Relaxed structures from a DFT study of atomic F adsorbed on hydroxylated hexagonal La2O3(0001), with 10.0 OH per nm²

They can include metastable forms and reference structures, such as a clean host or a free molecule. Learned potentials proposed many of the starting structures, and made any amorphous part.

A slab (FH12La36O60, net moment 1 μB), relaxed in r2SCAN+rVV10 with the first 45 atoms held:
109
Lattice="11.7859 0 0 -5.893 10.2069 0 0 0 29" pbc="T T F"
O 1.963 1.134 5
O 5.891 1.134 5
O 9.82 1.134 5
O -0.001 4.536 5
O 3.927 4.536 5
O 7.856 4.536 5
O -1.966 7.938 5
O 1.963 7.938 5
O 5.891 7.938 5
La -0.001 2.267 5.603
La 3.928 2.267 5.603
La 7.856 2.267 5.603
La -1.965 5.67 5.603
La 1.963 5.67 5.603
La 5.892 5.67 5.603
La -3.93 9.072 5.603
La -0.001 9.072 5.603
La 3.928 9.072 5.603
O 3.926 0 7.106
O 7.855 0 7.106
O 11.784 0 7.106
O 1.962 3.402 7.106
O 5.891 3.402 7.106
O 9.82 3.402 7.106
O -0.002 6.805 7.106
O 3.926 6.805 7.106
O 7.855 6.805 7.106
La 1.96 1.131 8.585
La 5.888 1.131 8.585
La 9.817 1.131 8.585
La -0.005 4.533 8.585
La 3.924 4.533 8.585
La 7.853 4.533 8.585
La -1.969 7.936 8.585
La 1.96 7.936 8.585
La 5.888 7.936 8.585
O -0.004 2.265 9.241
O 3.924 2.265 9.241
O 7.853 2.265 9.241
O -1.968 5.668 9.241
O 1.96 5.668 9.241
O 5.889 5.668 9.241
O -3.933 9.07 9.241
O -0.004 9.07 9.241
O 3.924 9.07 9.241
O 1.9 1.136 11.007
O 5.892 1.05 11.009
O 9.873 1.151 11.012
O 5.891 7.993 10.997
O 3.992 4.573 11.107
O 7.787 4.568 11.109
O -1.934 7.901 11.1
O 1.926 7.901 11.118
O -0.019 4.558 11.279
La 3.898 2.212 11.688
La 7.867 2.215 11.683
La -2.068 5.647 11.741
La 2.044 5.62 11.733
La -3.913 9.082 11.738
La -0.009 9.084 11.68
La 3.919 9.094 11.725
La 0.005 2.215 11.784
La 5.891 5.808 11.752
O 5.874 2.786 13.198
O 5.921 10.076 13.186
O 3.687 0.189 13.341
O 2.383 3.195 13.269
O -4.082 7.168 13.274
O 4.065 7.242 13.307
O 8.126 0.174 13.366
O 9.298 3.16 13.354
H 5.886 3.65 13.683
O 0.005 8.61 14.004
O -1.701 5.793 14.101
O 1.697 5.799 14.086
O -0.065 1.997 14.299
O 5.872 5.174 14.258
La 5.865 0.755 14.752
La 3.659 4.558 14.827
La 8.091 4.611 14.819
La 2.088 1.257 14.857
La 9.577 1.285 14.901
La 5.903 7.622 14.851
La 2.068 7.941 14.896
La 0.005 4.48 14.955
La -1.996 7.923 15.019
O 4.279 2.377 15.696
O 7.435 2.434 15.72
O -4.146 9.169 15.671
O 4.343 9.316 15.747
O 3.873 6.547 16.246
O 0.019 6.73 16.217
O -1.82 3.51 16.302
O 1.818 3.623 16.268
O 7.909 6.447 16.322
O 1.662 9.871 16.367
O -1.275 9.759 16.451
H 3.954 2.129 16.576
H 3.946 9.202 16.619
H -4.078 9.469 16.59
H 7.472 2.208 16.656
H 3.951 0.019 16.98
H 1.952 3.059 17.041
H 0.955 9.748 17.016
F 2.412 1.109 17.215
H 3.809 6.495 17.203
H 0.042 6.829 17.173
H -1.921 3.558 17.256
H 7.903 6.69 17.251

A slab (FH12La36O60, net moment 1 μB), relaxed in r2SCAN+rVV10 with the first 45 atoms held:
109
Lattice="11.7859 0 0 -5.893 10.2069 0 0 0 29" pbc="T T F"
O 1.963 1.134 5
O 5.891 1.134 5
O 9.82 1.134 5
O -0.001 4.536 5
O 3.927 4.536 5
O 7.856 4.536 5
O -1.966 7.938 5
O 1.963 7.938 5
O 5.891 7.938 5
La -0.001 2.267 5.603
La 3.928 2.267 5.603
La 7.856 2.267 5.603
La -1.965 5.67 5.603
La 1.963 5.67 5.603
La 5.892 5.67 5.603
La -3.93 9.072 5.603
La -0.001 9.072 5.603
La 3.928 9.072 5.603
O 3.926 0 7.106
O 7.855 0 7.106
O 11.784 0 7.106
O 1.962 3.402 7.106
O 5.891 3.402 7.106
O 9.82 3.402 7.106
O -0.002 6.805 7.106
O 3.926 6.805 7.106
O 7.855 6.805 7.106
La 1.96 1.131 8.585
La 5.888 1.131 8.585
La 9.817 1.131 8.585
La -0.005 4.533 8.585
La 3.924 4.533 8.585
La 7.853 4.533 8.585
La -1.969 7.936 8.585
La 1.96 7.936 8.585
La 5.888 7.936 8.585
O -0.004 2.265 9.241
O 3.924 2.265 9.241
O 7.853 2.265 9.241
O -1.968 5.668 9.241
O 1.96 5.668 9.241
O 5.889 5.668 9.241
O -3.933 9.07 9.241
O -0.004 9.07 9.241
O 3.924 9.07 9.241
O 5.905 1.038 11.022
O 1.922 1.165 10.993
O 9.845 1.167 10.982
O 5.876 7.962 10.976
O 3.986 4.558 11.111
O -1.94 7.889 11.133
O 7.803 4.548 11.18
O 0 4.599 11.155
O 1.935 7.891 11.16
La 3.91 2.202 11.677
La 7.862 2.176 11.694
La -0.025 2.251 11.726
La -2.022 5.635 11.744
La -3.989 9.114 11.741
La -0.004 9.052 11.666
La 2.038 5.611 11.76
La 5.879 5.804 11.754
La 3.973 9.128 11.767
O 0.061 0.03 13.181
O 5.88 2.738 13.236
O 2.458 3.162 13.265
O 9.427 3.172 13.265
O -4.126 7.2 13.308
O 4.093 7.233 13.297
O 3.514 0.073 13.433
O 8.218 0.207 13.421
H 5.878 3.618 13.697
O 0 8.705 13.998
O -0.29 2.809 14.102
O 1.713 5.797 14.16
O -1.739 5.88 14.15
O 5.85 5.135 14.277
La 1.755 1.323 14.651
La 5.896 0.756 14.825
La 8.082 4.669 14.821
La 5.876 7.631 14.843
La 9.803 1.339 14.948
La 3.633 4.506 14.865
La 2.103 8.013 14.874
La -2.139 8.096 14.861
La -0.038 4.864 15.384
O 4.087 2.179 15.692
O 7.495 2.435 15.664
O 4.249 9.245 15.68
O -4.158 9.316 15.808
O 3.881 6.503 16.242
O 1.841 3.586 16.342
O 7.843 6.523 16.261
F 0.046 1.23 16.378
O -1.967 3.695 16.404
O 0.108 7.035 16.362
O 1.675 9.922 16.413
H -4.718 9.677 16.51
H 3.895 2.203 16.635
H 7.623 2.199 16.589
H 3.943 9.261 16.594
O -1.161 9.595 16.572
H -0.141 7.792 16.909
H 1.553 3.08 17.109
H 1.018 9.755 17.1
H -1.901 9.975 17.054
H 3.764 6.549 17.195
H -3.871 6.828 17.168
H 9.653 3.577 17.342
